Relaxed point defects in SiGe3O8Sr12 (P42/nmc)

Each is one defect in a periodic cell, named by the atoms that it adds and removes. Nearby atoms may have rearranged, and its site needn't be the most stable one. Unless it was free, the lattice is the bulk crystal's, which may come from another functional.

One O vacancy (Ge6O15Si2Sr24, charge +2), relaxed in r2SCAN:
47
Lattice="10.1012 0 0 0 10.1012 0 0 0 10.2067" pbc="T T T"
Si 0.014 10.09 0.032
Ge 0.024 4.953 0.138
O 0.124 1.286 1.023
O 0.048 8.791 1.011
Sr 5.201 2.029 2.318
Sr 3.132 5.243 2.3
Sr 7.014 5.102 2.355
Sr 5.071 8.184 2.434
O 7.579 2.528 2.548
O 2.528 7.575 2.546
O 7.579 7.576 2.548
Sr 10.086 6.971 2.654
Sr 8.129 10.054 2.73
Sr 9.957 3.022 2.776
Sr 1.923 9.908 2.79
O 4.925 3.764 4.069
O 5.014 6.36 4.077
Ge 5.029 0.095 4.955
Sr 7.271 2.707 5.12
Si 5.037 5.063 5.058
Sr 2.671 7.278 5.129
Sr 7.431 7.361 5.098
Ge 10.067 10.076 5.121
Ge 0.042 4.996 5.241
Sr 2.789 2.806 5.256
O 6.397 5.04 5.948
O 3.785 5.097 6.1
Sr 10.067 2.097 7.341
Sr 2.996 10.076 7.403
Sr 10.1 8.117 7.493
Sr 7.081 10.097 7.5
O 2.525 2.529 7.649
O 2.524 7.579 7.648
O 7.576 7.578 7.649
O 7.578 2.526 7.653
Sr 8.068 5.06 7.8
Sr 5.051 7.036 7.805
Sr 2.058 5.083 7.896
Sr 5.085 2.949 7.955
O 1.262 10.066 9.191
O 8.751 0.007 9.356
Sr 2.265 2.244 10.041
Ge 5.004 0.058 10.058
Sr 7.874 2.338 10.184
Ge 5.09 5.072 10.185
Sr 7.719 7.788 10.202
Sr 2.381 7.877 10.166

One O vacancy (Ge6O15Si2Sr24, charge +1, atomic moments summing to 0.2 μB), relaxed in r2SCAN:
47
Lattice="10.1012 0 0 0 10.1012 0 0 0 10.2067" pbc="T T T"
Si 0.003 10.097 0.027
Ge 0.009 5.005 0.124
O 0.092 1.305 0.999
O 0.049 8.813 1.024
Sr 5.153 1.991 2.339
Sr 3.095 5.192 2.298
Sr 7.027 5.082 2.356
Sr 5.059 8.158 2.418
O 7.577 2.527 2.548
O 2.528 7.576 2.546
O 7.578 7.576 2.546
Sr 10.097 6.997 2.675
Sr 8.121 10.071 2.734
Sr 10.003 3.059 2.753
Sr 1.957 9.96 2.791
O 4.957 3.745 4.094
O 5.014 6.339 4.065
Ge 5.043 0.045 4.969
Sr 7.286 2.708 5.11
Si 5.048 5.056 5.064
Sr 2.694 7.292 5.116
Sr 7.411 7.372 5.096
Ge 10.085 10.082 5.122
Sr 2.78 2.794 5.214
Ge 0.052 5.013 5.24
O 6.414 5.049 5.943
O 3.801 5.095 6.109
Sr 10.083 2.101 7.353
Sr 3.001 10.084 7.409
Sr 10.1 8.083 7.478
Sr 7.075 10.091 7.501
O 2.525 2.527 7.649
O 2.524 7.577 7.649
O 7.577 2.525 7.651
O 7.576 7.576 7.65
Sr 8.076 5.061 7.8
Sr 5.051 7.071 7.818
Sr 5.07 2.947 7.943
Sr 2.05 5.071 7.888
O 1.246 10.066 9.183
O 8.734 10.099 9.362
Ge 4.996 0.04 10.058
Sr 2.27 2.257 10.084
Sr 7.863 2.34 10.193
Ge 5.074 5.074 10.178
Sr 7.74 7.781 10.203
Sr 2.356 7.862 10.18

One Ge vacancy (Ge5O16Si2Sr24, charge -4), loosely relaxed in r2SCAN:
47
Lattice="10.1012 0 0 0 10.1012 0 0 0 10.2067" pbc="T T T"
Si 0.021 0.002 0.011
Sr 2.315 2.296 0.015
O 10.087 1.309 0.978
O 10.063 8.865 1.054
Sr 7.07 5.027 2.089
Sr 5.043 1.985 2.386
Sr 5.058 8.068 2.395
O 7.53 2.482 2.505
Sr 3.105 5.03 2.468
Sr 0.007 6.935 2.5
O 7.546 7.575 2.48
O 2.521 2.496 2.6
O 2.531 7.573 2.55
Sr 10.095 3.023 2.711
Sr 8.103 10.061 2.809
Sr 2.014 10.07 2.854
O 4.985 3.737 4.203
O 4.977 6.361 4.207
Ge 5.004 10.089 4.917
Sr 7.469 7.181 5.031
Ge 10.1 0.086 5.117
Sr 7.389 2.888 5.064
Sr 2.655 7.297 5.12
Sr 2.716 2.766 5.152
Si 5.029 5.049 5.164
Ge 0.082 5.058 5.297
O 3.723 5.051 6.134
O 6.318 5.058 6.165
Sr 7.152 0.012 7.282
Sr 0.02 2.076 7.425
Sr 0.012 8.098 7.397
Sr 3.053 0.015 7.454
O 2.598 2.487 7.646
O 7.54 2.517 7.584
O 2.584 7.644 7.604
O 7.572 7.609 7.552
Sr 5.073 7.073 7.786
Sr 5.061 3.049 7.906
Sr 2.01 5.07 8.037
Sr 8.189 5.063 7.982
O 8.858 10.098 9.184
O 1.359 10.09 9.3
Ge 5.099 0.018 10.024
Sr 7.744 7.909 10.125
Sr 7.798 2.204 10.16
Ge 4.785 5.13 10.152
Sr 2.422 7.84 10.182

One Ge vacancy (Ge5O16Si2Sr24, charge +2), relaxed in r2SCAN:
47
Lattice="10.1012 0 0 0 10.1012 0 0 0 10.2067" pbc="T T T"
O 10.099 1.373 0.828
O 10.084 8.789 0.877
Sr 5.049 2.007 2.423
Sr 3.116 5.049 2.377
Sr 6.985 5.05 2.434
Sr 5.056 8.071 2.409
O 2.519 2.539 2.532
O 7.587 2.535 2.545
O 2.517 7.562 2.529
O 7.592 7.561 2.541
Sr 0.008 2.934 2.737
Sr 0.009 7.158 2.737
Sr 8.014 10.099 2.842
Sr 2.127 10.095 2.869
O 5.037 3.751 4.135
O 5.033 6.335 4.127
Ge 5.05 10.097 4.951
Ge 0.014 0.023 5.074
Sr 2.697 2.784 5.118
Sr 7.392 2.76 5.12
Si 5.057 5.045 5.116
Sr 2.726 7.309 5.11
Sr 7.392 7.348 5.112
Ge 0.022 5.06 5.218
O 6.388 5.052 6.048
O 3.782 5.047 6.123
Sr 3.032 0.003 7.385
Sr 7.063 0.001 7.414
Sr 0.004 8.139 7.419
Sr 10.095 1.939 7.462
O 7.592 2.549 7.675
O 2.498 2.55 7.688
O 2.519 7.563 7.665
O 7.591 7.563 7.665
Sr 5.044 3.022 7.843
Sr 2.051 5.052 7.844
Sr 8.039 5.055 7.826
Sr 5.048 7.071 7.84
O 1.309 0 9.167
O 8.799 0.005 9.155
Ge 5.049 0.004 10.065
Si 10.098 0.012 10.14
Sr 2.442 2.146 10.199
Sr 7.658 2.189 10.197
Ge 5.094 5.051 10.202
Sr 2.428 7.946 10.194
Sr 7.68 7.924 10.194

One Ge vacancy (Ge5O16Si2Sr24, charge -2, atomic moments summing to 0.5 μB), relaxed in r2SCAN:
47
Lattice="10.1012 0 0 0 10.1012 0 0 0 10.2067" pbc="T T T"
Sr 7.829 2.232 0.025
Ge 0.019 5.038 0.154
O 0.037 8.774 0.926
O 0.038 1.29 0.99
Sr 3.034 5.053 2.299
Sr 7.095 5.053 2.29
Sr 5.065 8.09 2.334
Sr 5.053 1.975 2.38
O 2.542 2.556 2.548
O 2.555 7.54 2.504
O 7.576 7.558 2.542
O 7.576 2.539 2.555
Sr 0.011 3.065 2.689
Sr 0.006 7.035 2.712
Sr 1.972 10.056 2.961
Sr 8.189 10.095 3.166
O 5.068 6.298 4.075
O 5.053 3.706 4.163
Ge 5.032 10.057 4.948
Sr 2.753 2.752 5.1
Sr 7.354 2.82 5.116
Si 5.036 5.033 5.099
Sr 2.822 7.35 5.081
Sr 7.304 7.301 5.098
Ge 10.06 5.03 5.25
O 3.71 5.051 6.036
O 6.301 5.066 6.122
Sr 10.098 8.186 7.036
Sr 10.06 1.969 7.236
Sr 3.069 0.009 7.508
Sr 7.035 0.005 7.484
O 2.543 7.574 7.642
O 2.558 2.54 7.652
O 7.543 2.554 7.693
O 7.56 7.575 7.655
Sr 1.975 5.051 7.816
Sr 5.055 3.03 7.897
Sr 8.094 5.066 7.866
Sr 5.057 7.091 7.905
O 1.292 0.035 9.204
O 8.777 0.035 9.268
Ge 5.041 0.017 10.042
Si 0.008 0.005 10.201
Sr 2.271 2.267 10.203
Ge 5.061 5.057 10.201
Sr 2.235 7.827 10.172
Sr 7.865 7.861 10.201

One Ge vacancy (Ge5O16Si2Sr24, charge -3, atomic moments summing to 0.3 μB), relaxed in r2SCAN:
47
Lattice="10.1012 0 0 0 10.1012 0 0 0 10.2067" pbc="T T T"
Sr 7.857 2.244 0.018
Ge 0.018 5.027 0.164
O 0.033 8.751 0.901
O 0.041 1.274 1.002
Sr 7.081 5.048 2.296
Sr 3.023 5.055 2.286
Sr 5.057 8.109 2.341
Sr 5.056 1.965 2.374
O 7.573 2.547 2.547
O 2.55 2.573 2.536
O 2.556 7.526 2.512
O 7.564 7.541 2.531
Sr 0.014 3.057 2.706
Sr 0.004 7.029 2.705
Sr 1.969 10.085 3.028
Sr 8.199 10.093 3.21
O 5.062 3.722 4.149
O 5.07 6.304 4.073
Ge 5.025 10.065 4.932
Sr 2.777 2.774 5.1
Sr 7.354 2.79 5.119
Si 5.043 5.04 5.098
Sr 7.308 7.306 5.099
Sr 2.794 7.352 5.081
Ge 10.068 5.022 5.264
O 3.726 5.059 6.049
O 6.307 5.068 6.123
Sr 10.094 8.197 6.993
Sr 10.089 1.967 7.166
Sr 3.057 0.013 7.487
Sr 7.032 0.002 7.488
O 2.576 2.549 7.663
O 7.529 2.555 7.686
O 2.549 7.571 7.652
O 7.543 7.563 7.666
Sr 1.97 5.054 7.826
Sr 5.057 3.027 7.913
Sr 8.11 5.058 7.86
Sr 5.051 7.076 7.896
O 1.278 0.039 9.193
O 8.757 0.032 9.288
Ge 5.034 0.017 10.039
Sr 2.257 2.255 10.203
Ge 5.07 5.066 10.202
Sr 2.246 7.852 10.181
Sr 7.858 7.853 10.201
Si 0 10.099 10.2

One Ge vacancy (Ge5O16Si2Sr24, charge +3, atomic moments summing to 0.2 μB), relaxed in r2SCAN:
47
Lattice="10.1012 0 0 0 10.1012 0 0 0 10.2067" pbc="T T T"
Ge 5.083 5.046 0.023
O -0.001 1.385 0.796
O 10.088 8.769 0.842
Sr 5.05 2.032 2.404
Sr 3.12 5.051 2.429
Sr 5.055 8.058 2.402
O 2.516 2.543 2.524
O 7.592 2.543 2.541
Sr 6.972 5.052 2.476
O 2.511 7.56 2.527
O 7.593 7.556 2.543
Sr 0.008 2.858 2.8
Sr 0.007 7.239 2.804
Sr 7.945 0 2.864
Sr 2.173 10.098 2.866
O 5.035 3.754 4.134
O 5.024 6.332 4.122
Ge 5.05 10.097 4.937
Ge 0.02 0.011 5.046
Sr 2.733 2.759 5.117
Sr 7.361 2.751 5.123
Si 5.055 5.048 5.118
Sr 2.746 7.331 5.116
Sr 7.372 7.357 5.119
Ge 0.019 5.05 5.207
O 6.393 5.059 6.036
O 3.784 5.048 6.126
Sr 3.041 0.003 7.386
Sr 7.058 0 7.405
Sr 10.096 1.929 7.435
Sr 0.003 8.168 7.426
O 2.497 2.555 7.69
O 7.599 2.556 7.683
O 2.51 7.554 7.676
O 7.6 7.554 7.679
Sr 2.063 5.05 7.795
Sr 8.03 5.055 7.786
Sr 5.046 3.027 7.857
Sr 5.048 7.062 7.85
O 8.807 0.002 9.131
O 1.317 10.095 9.155
Si 0.001 0.01 10.124
Ge 5.052 0.003 10.071
Sr 2.458 2.127 10.191
Sr 7.647 2.151 10.196
Sr 2.452 7.97 10.192
Sr 7.654 7.959 10.196

One Ge vacancy (Ge5O16Si2Sr24, charge +1, atomic moments summing to 0.3 μB), relaxed in r2SCAN:
47
Lattice="10.1012 0 0 0 10.1012 0 0 0 10.2067" pbc="T T T"
Ge 5.104 5.057 0.017
O 10.09 1.322 0.922
O 10.085 8.795 0.925
Sr 5.052 2.026 2.365
Sr 3.112 5.056 2.389
Sr 6.988 5.058 2.447
Sr 5.058 8.092 2.41
O 2.52 2.555 2.52
O 7.593 2.554 2.536
O 2.522 7.562 2.526
O 7.584 7.566 2.545
Sr 0.004 7.138 2.718
Sr 8.045 0.004 2.785
Sr 0.011 2.959 2.76
Sr 2.1 10.1 2.822
O 5.045 3.757 4.146
O 5.024 6.339 4.136
Ge 5.048 0.015 4.941
Sr 7.357 2.744 5.118
Sr 2.743 2.763 5.113
Si 5.059 5.052 5.132
Sr 2.705 7.312 5.116
Sr 7.402 7.367 5.119
Ge 0.01 10.082 5.056
Ge 0.034 5.061 5.199
O 3.786 5.052 6.144
O 6.396 5.069 6.056
Sr -0.001 1.957 7.422
Sr 0.001 8.136 7.439
Sr 3.051 10.099 7.408
Sr 7.043 10.1 7.438
O 2.555 2.507 7.632
O 7.549 2.519 7.634
O 7.567 7.578 7.643
O 2.531 7.569 7.65
Sr 8.111 5.04 7.841
Sr 5.046 7.029 7.83
Sr 5.046 3.019 7.866
Sr 1.973 5.029 7.864
O 1.299 0.002 9.194
O 8.798 0.005 9.185
Ge 5.042 0.01 10.065
Si 10.094 0.005 10.173
Sr 2.353 2.192 10.169
Sr 7.742 2.242 10.183
Sr 2.411 7.921 10.185
Sr 7.694 7.901 10.181

One Ge vacancy (Ge5O16Si2Sr24, charge -1, atomic moments summing to 0.8 μB), relaxed in r2SCAN:
47
Lattice="10.1012 0 0 0 10.1012 0 0 0 10.2067" pbc="T T T"
Sr 7.834 2.263 0.006
Ge 0.01 5.033 0.144
O 0.036 8.755 0.905
O 0.041 1.266 1.016
Sr 3.013 5.056 2.288
Sr 7.066 5.052 2.296
Sr 5.055 8.101 2.347
Sr 5.045 1.989 2.357
O 2.538 2.543 2.548
O 7.577 2.53 2.548
O 2.533 7.566 2.545
O 7.581 7.576 2.545
Sr 0.008 3.079 2.692
Sr 0 7.022 2.679
Sr 1.958 0 2.964
Sr 8.134 0.007 3.018
O 5.069 3.729 4.149
O 5.071 6.323 4.092
Ge 5.069 10.089 4.964
Sr 2.779 2.778 5.098
Sr 7.325 2.785 5.11
Si 5.048 5.046 5.099
Sr 2.786 7.321 5.087
Sr 7.317 7.315 5.099
Ge 10.091 5.067 5.234
O 3.732 5.066 6.05
O 6.326 5.07 6.105
Sr 0.003 1.956 7.235
Sr 0.009 8.132 7.18
Sr 3.082 0.004 7.506
Sr 7.024 10.098 7.518
O 2.546 2.535 7.649
O 7.568 2.53 7.652
O 2.532 7.574 7.65
O 7.579 7.578 7.653
Sr 1.991 5.042 7.841
Sr 5.059 3.012 7.909
Sr 8.103 5.051 7.851
Sr 5.055 7.064 7.899
O 1.268 0.038 9.18
O 8.758 0.035 9.29
Ge 5.036 0.008 10.053
Sr 2.273 2.27 10.202
Ge 5.055 5.048 10.2
Sr 2.266 7.833 10.191
Sr 7.833 7.832 10.202
Si 0.001 10.1 10.201

One Sr vacancy (Ge6O16Si2Sr23, charge -2), relaxed in r2SCAN:
47
Lattice="10.1012 0 0 0 10.1012 0 0 0 10.2067" pbc="T T T"
Sr 7.821 2.289 0.012
Ge 10.05 5.145 0.122
O 9.953 1.225 1.012
O 0.004 8.772 0.978
Sr 2.848 4.934 2.022
Sr 4.951 2.066 2.285
Sr 7.074 5.048 2.397
Sr 5.036 8.052 2.356
O 7.556 2.548 2.548
O 2.529 7.554 2.499
Sr 2.007 0.125 2.599
Sr 0.045 3.037 2.633
O 7.584 7.594 2.563
O 2.512 2.555 2.7
Sr 8.056 0.032 2.76
Sr -0.001 7.111 2.75
O 5.113 3.77 4.133
O 5.11 6.389 4.143
Ge 5.061 0.008 4.961
Ge 0.009 0.009 5.097
Sr 7.345 2.749 5.144
Sr 2.792 2.793 5.098
Si 5.079 5.076 5.099
Sr 2.75 7.34 5.051
Sr 7.39 7.381 5.096
Ge 0.012 5.058 5.235
O 3.772 5.116 6.064
O 6.392 5.102 6.055
Sr 7.113 0.001 7.45
Sr 0.031 8.05 7.443
O 2.555 2.515 7.495
Sr 3.037 0.048 7.558
Sr 0.128 2.006 7.6
O 2.551 7.559 7.647
O 7.589 7.583 7.629
O 7.559 2.527 7.698
Sr 8.055 5.038 7.843
Sr 5.047 7.066 7.807
Sr 2.067 4.956 7.914
Sr 4.935 2.842 8.17
O 1.22 9.956 9.175
O 8.766 10.083 9.229
Ge 5.142 10.046 10.075
Ge 5.181 5.18 10.199
Sr 2.294 7.823 10.184
Sr 7.769 7.764 10.2
Si 10.071 10.069 10.202

One Si vacancy (Ge6O16SiSr24, charge -4), loosely relaxed in r2SCAN:
47
Lattice="10.1012 0 0 0 10.1012 0 0 0 10.2067" pbc="T T T"
Ge 5.021 5.021 0
Sr 2.012 8.108 0.02
Ge 0.001 5.06 0.148
O 0.008 1.403 1.308
O 10.099 8.688 1.281
Sr 7.137 5.056 2.143
Sr 2.935 5.063 2.171
Sr 5.045 2.047 2.312
Sr 5.046 8.08 2.349
Sr 8.39 0.014 2.537
Sr 1.716 0.012 2.624
O 2.545 2.59 2.575
O 7.552 2.596 2.555
O 2.546 7.536 2.578
O 7.549 7.517 2.556
Sr 0.002 3.11 2.804
Sr 10.094 7.039 2.833
O 5.056 6.362 4.138
O 5.057 3.734 4.154
Ge 5.027 0.013 4.872
Sr 7.336 2.743 5.087
Sr 2.76 2.761 5.1
Si 5.053 5.055 5.101
Sr 2.741 7.339 5.114
Sr 7.368 7.371 5.101
Ge 10.029 10.029 5.101
Ge 0.011 5.028 5.328
O 3.732 5.059 6.048
O 6.361 5.059 6.064
Sr 3.11 0.003 7.397
Sr 7.036 10.094 7.367
Sr 0.011 1.72 7.582
O 2.59 2.546 7.626
O 7.534 2.546 7.623
O 7.517 7.55 7.646
O 2.595 7.553 7.646
Sr 0.012 8.39 7.668
Sr 2.044 5.046 7.893
Sr 8.08 5.047 7.857
Sr 5.063 2.938 8.031
Sr 5.056 7.14 8.055
O 1.403 0.009 8.894
O 8.685 0 8.921
Ge 5.059 0.003 10.057
Sr 2.004 2.011 10.203
Sr 8.112 2.018 10.18
Sr 8.075 8.073 10.203

One interstitial O atom (Ge6O17Si2Sr24, charge -2), relaxed in r2SCAN:
49
Lattice="10.1012 0 0 0 10.1012 0 0 0 10.2067" pbc="T T T"
Ge 5.052 0.012 0.002
Ge 10.097 5.041 0.075
O 10.096 1.338 0.816
O 10.096 8.773 0.829
Sr 7.165 5.048 2.022
Sr 2.93 5.052 2.006
O 2.538 2.553 2.516
O 7.569 2.555 2.523
O 2.536 7.541 2.513
O 7.567 7.537 2.521
Sr 0.005 2.966 2.614
Sr 0.002 7.132 2.59
Sr 5.051 2.332 2.686
Sr 5.051 7.769 2.66
Sr 2.292 10.093 2.913
Sr 7.814 10.095 2.914
O 5.045 5.025 3.268
O 5.046 6.784 4.941
Ge 5.056 10.083 4.935
O 5.053 3.297 4.972
Si 5.048 5.041 4.994
Ge 0.018 0.003 5.076
Sr 2.595 2.9 5.113
Sr 7.496 2.903 5.121
Sr 2.596 7.184 5.108
Sr 7.507 7.203 5.11
Ge 0.003 5.046 5.178
O 3.658 5.045 6.002
O 6.435 5.052 6.005
Sr 3.012 0.007 7.314
Sr 7.089 0 7.336
Sr 5.05 7.037 7.438
Sr -0.001 2.028 7.516
Sr 5.049 3.058 7.482
Sr 10.1 8.098 7.515
O 2.496 2.502 7.625
O 7.603 2.502 7.626
O 2.494 7.604 7.618
O 7.605 7.604 7.619
Sr 2.1 5.049 7.909
Sr 7.997 5.058 7.897
O 1.311 10.092 9.142
O 8.812 10.097 9.121
Ge 5.057 5.087 9.915
Si 0.002 -0.001 10.124
Sr 2.488 2.165 10.145
Sr 7.622 2.168 10.142
Sr 2.513 7.941 10.135
Sr 7.598 7.923 10.14

One interstitial O atom (Ge6O17Si2Sr24, charge -1, atomic moments summing to 0.4 μB), loosely relaxed in r2SCAN:
49
Lattice="10.1012 0 0 0 10.1012 0 0 0 10.2067" pbc="T T T"
Ge -0.001 5.045 0.064
O 10.087 1.331 0.864
O 10.083 8.799 0.895
Sr 2.91 5.049 2.017
Sr 7.169 5.045 2.03
O 2.537 2.545 2.52
O 7.571 2.549 2.529
O 2.537 7.547 2.511
O 7.571 7.539 2.518
Sr 5.051 2.317 2.646
Sr 0.009 3.001 2.614
Sr 0.006 7.095 2.592
Sr 5.056 7.777 2.619
Sr 2.175 10.093 2.83
Sr 7.959 10.093 2.806
O 5.047 5.022 3.303
O 5.046 6.831 4.943
Ge 5.051 10.079 4.9
O 5.053 3.238 4.974
Si 5.047 5.036 5.01
Ge 0.013 0.012 5.101
Sr 2.571 2.905 5.104
Sr 7.522 2.902 5.112
Sr 2.572 7.178 5.093
Sr 7.527 7.202 5.096
Ge 10.1 5.046 5.187
O 3.66 5.043 5.995
O 6.43 5.049 6
Sr 2.993 0.01 7.364
Sr 7.109 0.003 7.375
Sr 0.001 2.037 7.517
Sr 5.052 3.066 7.508
Sr 5.051 7.041 7.465
Sr 0.002 8.096 7.508
O 2.506 2.492 7.622
O 7.594 2.493 7.622
O 2.507 7.615 7.609
O 7.595 7.614 7.609
Sr 2.082 5.048 7.889
Sr 8.014 5.057 7.876
O 8.811 10.096 9.149
O 1.312 10.093 9.181
Ge 5.058 5.082 9.92
Sr 2.499 2.183 10.15
Sr 7.615 2.186 10.148
Sr 2.507 7.925 10.136
Sr 7.596 7.902 10.14
Ge 5.052 0.013 10.176
Si 10.1 0.003 10.154

One interstitial Ge atom (Ge7O16Si2Sr24, charge +2), loosely relaxed in r2SCAN:
49
Lattice="10.1012 0 0 0 10.1012 0 0 0 10.2067" pbc="T T T"
Ge 5.064 0.054 0.038
Sr 2.424 2.414 0.047
Si 0.058 0.06 0.051
Sr 7.858 2.242 0.116
Ge 0.105 5.032 0.055
Sr 7.901 7.828 0.051
Ge 5.486 4.144 0.49
O 0.029 1.33 1.049
O 0.025 8.833 0.994
Sr 5.116 7.966 2.422
O 7.654 7.568 2.543
Sr 7.428 5.01 2.625
O 2.56 7.568 2.58
Sr 2.127 0.021 2.665
Sr 5.174 1.93 2.731
O 7.691 2.417 2.709
O 2.621 2.553 2.655
Sr 3.01 5.077 2.692
Sr 0.086 2.952 2.827
Sr 0.048 7.13 2.775
Sr 8.195 10.039 2.82
O 5.438 5.905 3.865
O 5.228 3.409 4.875
Ge 0.143 0.116 5.126
Sr 2.69 2.581 5.142
Sr 2.602 7.643 5.106
Ge 5.073 9.841 5.097
Sr 7.584 2.498 5.197
Si 4.997 5.004 5.156
Ge 9.765 5.061 5.197
Sr 7.292 7.359 5.16
O 3.385 5.203 5.374
O 5.829 5.415 6.502
Sr 10.026 8.173 7.415
Sr 2.98 0.077 7.528
Sr 1.887 5.157 7.455
Sr 7.089 0.035 7.6
Sr 0.027 2.099 7.587
O 2.566 2.605 7.62
O 2.406 7.698 7.586
O 7.56 2.552 7.726
Sr 5.077 3.039 7.655
Sr 7.977 5.091 7.841
Sr 5.013 7.374 7.813
O 7.564 7.636 7.767
O 8.887 0.048 9.247
O 1.391 0.109 9.345
Ge 3.885 5.383 9.796
Sr 2.192 7.84 10.181

One interstitial Ge atom (Ge7O16Si2Sr24, charge +4), loosely relaxed in r2SCAN:
49
Lattice="10.1012 0 0 0 10.1012 0 0 0 10.2067" pbc="T T T"
Sr 7.938 2.59 0.064
Ge 5.066 5.021 0.095
Ge 0.06 5.062 0.148
Sr 7.944 7.481 0.059
Ge 4.625 10.098 0.069
O 0.336 1.334 0.846
O 0.359 8.816 0.902
Sr 2.101 0.012 2.334
Sr 5.075 2.175 2.333
Sr 5.095 7.904 2.31
Sr 7.924 10.094 2.344
Sr 7.126 5.049 2.386
O 7.617 2.561 2.533
Sr 3.015 5.055 2.45
O 7.635 7.529 2.529
O 2.582 2.537 2.627
O 2.601 7.567 2.636
Sr 0.053 2.99 2.711
Sr 0.054 7.126 2.733
O 5.129 6.302 4.18
O 5.062 3.662 4.295
Ge 0.124 0.047 4.808
Sr 2.704 2.83 5.119
Sr 7.39 2.92 5.117
Sr 7.391 7.128 5.121
Sr 2.759 7.299 5.116
Ge 5.615 10.067 5.08
Si 5.034 5.024 5.18
Ge 10.073 5.039 5.201
Ge 7.975 10.071 5.408
O 3.675 5.089 6.057
O 6.276 5.03 6.237
Sr 10.045 2.062 7.409
Sr 10.056 8.039 7.366
O 2.507 2.5 7.612
O 2.494 7.602 7.609
Sr 2.884 0.002 7.679
O 7.587 2.518 7.81
Sr 1.953 5.056 7.763
O 7.577 7.543 7.815
Sr 5.078 3.072 7.897
Sr 8.084 5.043 7.893
Sr 5.072 6.99 7.929
Sr 6.913 10.069 8.186
O 0.614 10.079 8.709
O 8.409 10.087 10.071
Si 10.043 0.002 10.198
Sr 2.324 2.612 10.195
Sr 2.308 7.518 10.205

One interstitial Ge atom (Ge7O16Si2Sr24, charge -2), loosely relaxed in r2SCAN:
49
Lattice="10.1012 0 0 0 10.1012 0 0 0 10.2067" pbc="T T T"
Ge 5.056 4.996 0.103
Si 0.026 10.062 0.067
O 9.258 0.861 1.108
O 0.879 9.152 1.111
Sr 7.828 5.003 1.946
Sr 2.306 5.018 1.96
Sr 5.096 7.646 2.43
Sr 5.052 2.351 2.474
O 2.535 2.399 2.561
O 7.621 7.615 2.556
O 7.487 2.584 2.695
O 2.651 7.43 2.682
Sr 10.085 2.438 2.771
Sr 0.066 7.539 2.787
Sr 7.675 0.007 2.935
Sr 2.468 9.999 2.923
O 5.183 6.296 4.395
O 4.967 3.583 4.541
Ge 5.069 10.009 4.976
Sr 2.638 2.827 5.108
Ge 0.029 5.009 5.073
Sr 2.747 7.179 5.142
Sr 7.458 7.157 5.103
Ge 0.025 10.073 5.078
Sr 7.449 2.844 5.153
Si 5.073 4.986 5.313
O 6.372 4.922 6.299
O 3.785 5.134 6.303
Sr 2.993 0.008 7.371
Sr 7.155 10.005 7.359
Sr 0.047 1.965 7.54
Sr 10.095 8.029 7.513
O 7.57 2.359 7.643
O 2.671 2.517 7.573
O 7.472 7.508 7.575
O 2.593 7.659 7.639
Sr 5.104 3.011 7.738
Sr 5.049 6.965 7.78
Sr 1.979 5.028 7.993
Sr 8.153 4.995 8.005
O 1.194 0.47 9.22
O 8.978 9.574 9.193
Sr 2.669 2.172 10.144
Ge 0.053 6.252 10.149
Sr 7.503 7.872 10.138
Sr 7.525 2.056 10.174
Ge 10.084 3.787 10.19
Sr 2.605 7.953 10.173
Ge 5.071 10.059 10.172

One interstitial Ge atom (Ge7O16Si2Sr24, charge -4), loosely relaxed in r2SCAN:
49
Lattice="10.1012 0 0 0 10.1012 0 0 0 10.2067" pbc="T T T"
Ge 0.017 5.108 0.15
O 10.099 1.406 0.639
O 10.097 8.842 0.745
Sr 2.726 5.068 1.801
Sr 7.517 5.075 2.006
Sr 5.086 7.898 2.132
Sr 5.073 2.296 2.325
O 2.483 7.669 2.323
O 7.659 2.446 2.426
O 2.489 2.463 2.356
O 7.662 7.678 2.383
Sr 0.031 2.802 2.686
Sr 0.033 7.34 2.723
Sr 2.435 0.005 2.891
Sr 7.736 0.001 2.984
Ge 5.033 5.132 3.354
Ge 5.055 10.035 4.65
Ge 0.079 0.026 4.922
Sr 2.898 7.089 4.949
Sr 2.794 3.029 5.009
Sr 7.22 7.091 5.038
Sr 7.313 3.018 5.069
Ge 10.088 5.073 5.135
O 5.048 3.198 5.505
Si 5.055 5.019 5.611
O 5.044 6.826 5.705
O 6.477 4.976 6.462
O 3.71 4.964 6.594
Sr 10.08 8.02 7.176
Sr 2.962 10.084 7.153
Sr 7.043 10.075 7.247
Sr 10.07 1.998 7.295
O 2.388 2.448 7.595
O 7.647 2.426 7.621
O 2.396 7.611 7.609
O 7.663 7.629 7.623
Sr 5.012 2.983 7.839
Sr 1.863 5.04 7.852
Sr 8.066 5.049 8.022
Sr 4.978 7.049 7.966
O 1.266 0.004 8.999
O 8.768 0.005 9.038
Ge 5.003 0.018 9.927
Si 10.08 0.039 9.993
Sr 2.341 2.141 10.059
Sr 7.724 2.156 10.108
Ge 5.255 4.967 10.087
Sr 7.835 7.932 10.09
Sr 2.224 7.972 10.059
